Relaxed structures: I4/mcm Ta2Si(101) on I4/mmm ZrAl3(001)

4 cells of Ta2Si(101) on 6 of ZrAl3(001), with [10-1] along [010]; the film is strained by +0.4% and −2.6% in the plane and +1.0% along its normal. The learned potential PET-MAD placed the film on the substrate, for up to three pairs of terminations. DFT then relaxed up to 6 Å on each side of the interface, with the rest of the substrate held and the rest of the film rigid, and the same atoms of each slab alone.

The interface (72 Al, 24 Si, 48 Ta and 24 Zr atoms), relaxed in r2SCAN+rVV10:
168
Lattice="7.988 0 0 0 11.9819 0 0 0 40.32" pbc="T T F"
Al 1.994 1.998 6.624
Al 5.988 1.998 6.624
Al 1.994 5.992 6.624
Al 5.988 5.992 6.624
Al 1.994 9.986 6.624
Al 5.988 9.986 6.624
Zr 3.993 3.992 6.796
Zr 7.986 3.992 6.796
Zr 3.993 7.986 6.796
Zr 7.986 7.986 6.796
Zr 3.993 11.98 6.796
Zr 7.986 11.98 6.796
Al 1.998 0.001 8.751
Al 5.992 0.001 8.751
Al 0 1.996 8.751
Al 3.994 1.996 8.751
Al 1.998 3.995 8.751
Al 5.992 3.995 8.751
Al 0 5.99 8.751
Al 3.994 5.99 8.751
Al 1.998 7.989 8.751
Al 5.992 7.989 8.751
Al 0 9.984 8.751
Al 3.994 9.984 8.751
Zr 0.004 3.992 10.768
Zr 3.998 3.992 10.768
Zr 0.004 7.986 10.768
Zr 3.998 7.986 10.768
Zr 0.004 11.98 10.768
Zr 3.998 11.98 10.768
Al 2 1.995 10.937
Al 5.994 1.995 10.937
Al 2 5.989 10.937
Al 5.994 5.989 10.937
Al 2 9.983 10.937
Al 5.994 9.983 10.937
Al 1.997 0 13.026
Al 5.991 0 13.026
Al 0 1.997 13.026
Al 3.994 1.997 13.026
Al 1.997 3.994 13.026
Al 5.991 3.994 13.026
Al 0 5.991 13.026
Al 3.994 5.991 13.026
Al 1.997 7.988 13.026
Al 5.991 7.988 13.026
Al 0 9.985 13.026
Al 3.994 9.985 13.026
Al 0 0 15.168
Al 3.994 0 15.168
Al 0 3.994 15.168
Al 3.994 3.994 15.168
Al 0 7.988 15.168
Al 3.994 7.988 15.168
Zr 1.997 1.997 15.28
Zr 5.991 1.997 15.28
Zr 1.997 5.991 15.28
Zr 5.991 5.991 15.28
Zr 1.997 9.985 15.28
Zr 5.991 9.985 15.28
Al 5.998 0.02 17.288
Al 4.005 2.01 17.299
Al 7.961 2.001 17.303
Al 2.001 3.997 17.28
Al 5.988 4.002 17.348
Al 4.022 5.976 17.337
Al 7.972 5.991 17.336
Al 1.994 7.997 17.314
Al 5.993 7.962 17.322
Al 0 9.968 17.323
Al 3.962 9.966 17.287
Al 1.959 11.961 17.288
Zr 1.973 1.945 19.283
Al 4.01 3.972 19.343
Zr 2.009 6.01 19.346
Zr 5.92 9.997 19.259
Al 3.948 11.978 19.278
Zr 5.972 1.979 19.423
Al 7.979 3.978 19.363
Al 0.014 8.031 19.44
Al 3.997 7.971 19.42
Zr 1.982 9.993 19.409
Al 7.937 11.942 19.431
Zr 6.059 6.003 19.56
Al 1.94 3.877 21.144
Al 5.676 11.886 21.326
Al 3.946 9.862 21.406
Al 2.152 0.089 21.469
Al 0.082 1.87 21.468
Al 6.153 8.398 21.459
Al 6.188 3.93 21.648
Al 4.044 5.65 21.587
Al 2.016 7.947 21.561
Al 0.309 5.875 21.774
Al 3.793 2.424 22.34
Al 7.832 11.23 22.55
Ta 6.163 1.323 23.423
Ta 2.17 10.039 23.404
Ta 6.279 6.786 23.481
Si 3.736 0.188 23.607
Ta 2.191 4.314 23.638
Si 7.751 3.373 23.693
Si 7.686 9.034 23.652
Ta 5.341 10.127 23.839
Si 3.728 6.382 23.856
Ta 1.291 1.167 24.028
Ta 5.2 4.164 24.198
Ta 1.287 7.127 24.154
Ta 3.737 2.188 25.37
Ta 3.798 8.32 25.447
Ta 7.749 11.191 25.367
Ta 7.731 5.213 25.499
Si 5.338 0.141 25.625
Si 1.312 3.14 25.738
Si 1.335 9.178 25.702
Si 5.306 6.202 25.787
Ta 6.894 2.23 26.01
Ta 6.909 8.236 26.049
Ta 2.927 11.225 25.979
Ta 2.893 5.233 26.128
Ta 1.345 1.127 27.363
Ta 5.347 4.147 27.374
Ta 1.329 7.175 27.38
Ta 5.329 10.152 27.363
Si 6.913 0.212 27.66
Si 2.926 3.172 27.691
Si 6.903 6.211 27.721
Si 2.907 9.227 27.698
Ta 4.528 1.157 27.992
Ta 0.526 4.157 28.035
Ta 4.497 7.186 28.037
Ta 0.503 10.166 28.003
Ta 6.928 2.262 29.311
Ta 2.934 5.258 29.311
Ta 6.928 8.253 29.311
Ta 2.934 11.249 29.311
Si 0.507 0.203 29.67
Si 4.501 3.198 29.67
Si 0.507 6.193 29.67
Si 4.501 9.189 29.67
Ta 2.072 2.263 30.009
Ta 6.066 5.258 30.009
Ta 2.072 8.254 30.009
Ta 6.066 11.249 30.009
Ta 4.503 1.157 31.296
Ta 0.509 4.152 31.296
Ta 4.503 7.148 31.296
Ta 0.509 10.143 31.296
Si 2.11 0.224 31.592
Si 6.104 3.219 31.592
Si 2.11 6.215 31.592
Si 6.104 9.21 31.592
Ta 7.641 1.152 31.958
Ta 3.647 4.147 31.958
Ta 7.641 7.143 31.958
Ta 3.647 10.138 31.958
Ta 2.044 2.267 33.144
Ta 6.038 5.262 33.144
Ta 2.044 8.258 33.144
Ta 6.038 11.253 33.144
Ta 5.086 2.197 33.691
Ta 1.093 5.193 33.691
Ta 5.086 8.188 33.691
Ta 1.093 11.184 33.691
Si 3.578 0.142 33.78
Si 7.572 3.137 33.78
Si 3.578 6.133 33.78
Si 7.572 9.128 33.78

The strained slab of I4/mcm Ta2Si(101) alone (24 Si and 48 Ta atoms), relaxed in r2SCAN+rVV10:
72
Lattice="7.988 0 0 0 11.9819 0 0 0 24" pbc="T T F"
Si 3.704 0.231 6.871
Si 7.697 3.227 6.871
Si 3.704 6.222 6.871
Si 7.697 9.218 6.871
Ta 6.206 1.152 6.954
Ta 2.212 4.147 6.954
Ta 6.206 7.143 6.954
Ta 2.212 10.138 6.954
Ta 1.267 1.136 7.467
Ta 5.261 4.131 7.467
Ta 1.267 7.127 7.467
Ta 5.261 10.122 7.467
Ta 3.703 2.225 8.672
Ta 7.697 5.221 8.672
Ta 3.703 8.216 8.672
Ta 7.697 11.212 8.672
Si 5.247 0.151 9.059
Si 1.252 3.146 9.059
Si 5.247 6.142 9.059
Si 1.252 9.137 9.059
Ta 6.832 2.228 9.339
Ta 2.839 5.223 9.339
Ta 6.832 8.219 9.339
Ta 2.839 11.214 9.339
Ta 1.278 1.13 10.695
Ta 5.272 4.126 10.695
Ta 1.278 7.121 10.695
Ta 5.272 10.117 10.695
Si 6.849 0.197 10.989
Si 2.855 3.193 10.989
Si 6.849 6.188 10.989
Si 2.855 9.184 10.989
Ta 4.443 1.159 11.34
Ta 0.449 4.155 11.34
Ta 4.443 7.15 11.34
Ta 0.449 10.146 11.34
Ta 6.851 2.252 12.626
Ta 2.858 5.248 12.626
Ta 6.851 8.243 12.626
Ta 2.858 11.239 12.626
Si 0.431 0.193 12.986
Si 4.425 3.188 12.986
Si 0.431 6.183 12.986
Si 4.425 9.179 12.986
Ta 1.996 2.253 13.324
Ta 5.99 5.248 13.324
Ta 1.996 8.244 13.324
Ta 5.99 11.239 13.324
Ta 4.426 1.147 14.611
Ta 0.432 4.142 14.611
Ta 4.426 7.138 14.611
Ta 0.432 10.133 14.611
Si 2.034 0.214 14.908
Si 6.028 3.209 14.908
Si 2.034 6.205 14.908
Si 6.028 9.2 14.908
Ta 7.564 1.142 15.274
Ta 3.57 4.137 15.274
Ta 7.564 7.133 15.274
Ta 3.57 10.128 15.274
Ta 1.968 2.256 16.46
Ta 5.962 5.252 16.46
Ta 1.968 8.248 16.46
Ta 5.962 11.243 16.46
Ta 5.01 2.187 17.007
Ta 1.016 5.183 17.007
Ta 5.01 8.178 17.007
Ta 1.016 11.174 17.007
Si 3.502 0.132 17.096
Si 7.496 3.127 17.096
Si 3.502 6.123 17.096
Si 7.496 9.118 17.096

The interface (72 Al, 24 Si, 48 Ta and 24 Zr atoms), relaxed in r2SCAN+rVV10:
168
Lattice="7.988 0 0 0 11.9819 0 0 0 40.32" pbc="T T F"
Al 1.994 -0.001 6.538
Al 5.988 -0.001 6.538
Al 3.988 1.996 6.537
Al 7.982 1.996 6.537
Al 1.994 3.993 6.538
Al 5.988 3.993 6.538
Al 3.988 5.99 6.537
Al 7.982 5.99 6.537
Al 1.994 7.987 6.538
Al 5.988 7.987 6.538
Al 3.988 9.984 6.537
Al 7.982 9.984 6.537
Al 3.989 0 8.642
Al 7.983 0 8.642
Al 3.989 3.994 8.642
Al 7.983 3.994 8.642
Al 3.989 7.988 8.642
Al 7.983 7.988 8.642
Zr 1.993 1.996 8.738
Zr 5.987 1.996 8.738
Zr 1.993 5.99 8.738
Zr 5.987 5.99 8.738
Zr 1.993 9.984 8.738
Zr 5.987 9.984 8.738
Al 1.994 0 10.771
Al 5.987 0 10.771
Al 3.991 1.997 10.772
Al 7.985 1.997 10.772
Al 1.994 3.994 10.771
Al 5.987 3.994 10.771
Al 3.991 5.99 10.772
Al 7.985 5.99 10.772
Al 1.994 7.988 10.771
Al 5.987 7.988 10.771
Al 3.991 9.985 10.772
Al 7.985 9.985 10.772
Zr 1.997 1.997 12.79
Zr 5.991 1.997 12.79
Zr 1.997 5.991 12.79
Zr 5.991 5.991 12.79
Zr 1.997 9.985 12.79
Zr 5.991 9.985 12.79
Al 0 0 12.902
Al 3.994 0 12.902
Al 0 3.994 12.902
Al 3.994 3.994 12.902
Al 0 7.988 12.902
Al 3.994 7.988 12.902
Al 1.997 0 15.043
Al 5.991 0 15.043
Al 0 1.997 15.043
Al 3.994 1.997 15.043
Al 1.997 3.994 15.043
Al 5.991 3.994 15.043
Al 0 5.991 15.043
Al 3.994 5.991 15.043
Al 1.997 7.988 15.043
Al 5.991 7.988 15.043
Al 0 9.985 15.043
Al 3.994 9.985 15.043
Al 5.99 5.98 17.125
Al 1.996 9.995 17.149
Al 1.995 1.998 17.158
Al 5.991 1.999 17.161
Al 2 5.987 17.16
Zr 7.982 7.987 17.243
Al 5.989 9.995 17.166
Zr 0.003 0.015 17.293
Zr 3.988 0.014 17.297
Zr 4.003 3.983 17.296
Zr 7.984 3.984 17.306
Zr 3.997 7.992 17.261
Al 5.97 0.032 19.345
Al 2.027 3.975 19.337
Al 4.029 5.985 19.295
Al 7.95 6.032 19.31
Al 1.968 8.032 19.285
Al 6.027 7.955 19.291
Al 0.044 9.957 19.306
Al 3.956 9.979 19.296
Al 0.004 1.987 19.377
Al 3.993 2.013 19.449
Al 5.971 3.984 19.378
Al 2.009 11.976 19.371
Al 1.978 6.076 21.029
Al 6.011 9.936 21.023
Al 2.008 2.038 21.401
Al 5.949 2 21.427
Zr 0.057 4.058 21.372
Al 6.008 5.952 21.446
Zr 4.052 7.949 21.363
Al 1.966 9.929 21.368
Zr 7.967 11.926 21.46
Zr 3.914 4.195 21.64
Zr 4.007 11.843 21.568
Zr 7.947 7.954 21.718
Ta 6.214 3.575 23.637
Si 7.732 5.715 23.637
Ta 2.243 6.539 23.596
Ta 6.113 9.696 23.622
Ta 2.106 0.575 23.675
Si 3.733 2.594 23.787
Si 3.697 8.724 23.85
Si 7.691 11.672 24.008
Ta 1.327 3.582 24.112
Ta 5.271 6.617 24.086
Ta 1.271 9.63 24.09
Ta 5.333 0.612 24.192
Ta 3.726 4.689 25.433
Ta 7.728 7.698 25.402
Ta 7.744 1.728 25.533
Ta 3.729 10.715 25.472
Si 5.292 2.641 25.812
Si 1.285 5.612 25.772
Si 5.281 8.598 25.789
Si 1.287 11.595 25.866
Ta 2.892 1.696 26.15
Ta 6.882 4.715 26.086
Ta 2.875 7.665 26.137
Ta 6.854 10.645 26.215
Ta 1.313 3.607 27.445
Ta 5.301 6.579 27.439
Ta 1.321 9.576 27.447
Ta 5.314 0.625 27.45
Si 6.887 2.678 27.776
Si 2.897 5.64 27.753
Si 6.897 8.606 27.763
Si 2.905 11.632 27.778
Ta 0.498 0.623 28.122
Ta 4.487 3.621 28.101
Ta 0.507 6.603 28.084
Ta 4.505 9.595 28.093
Ta 2.91 1.712 29.389
Ta 6.904 4.707 29.389
Ta 2.91 7.703 29.389
Ta 6.904 10.698 29.389
Si 0.484 2.647 29.748
Si 4.478 5.643 29.748
Si 0.484 8.639 29.748
Si 4.478 11.634 29.748
Ta 6.042 1.712 30.087
Ta 2.048 4.708 30.087
Ta 6.042 7.703 30.087
Ta 2.048 10.699 30.087
Ta 0.485 0.606 31.374
Ta 4.479 3.602 31.374
Ta 0.485 6.597 31.374
Ta 4.479 9.593 31.374
Si 2.086 2.669 31.67
Si 6.08 5.664 31.67
Si 2.086 8.66 31.67
Si 6.08 11.655 31.67
Ta 3.623 0.601 32.037
Ta 7.617 3.597 32.037
Ta 3.623 6.592 32.037
Ta 7.617 9.588 32.037
Ta 6.014 1.716 33.222
Ta 2.02 4.712 33.222
Ta 6.014 7.707 33.222
Ta 2.02 10.703 33.222
Ta 1.069 1.647 33.769
Ta 5.063 4.642 33.769
Ta 1.069 7.638 33.769
Ta 5.063 10.633 33.769
Si 3.555 2.587 33.858
Si 7.548 5.582 33.858
Si 3.555 8.578 33.858
Si 7.548 11.573 33.858
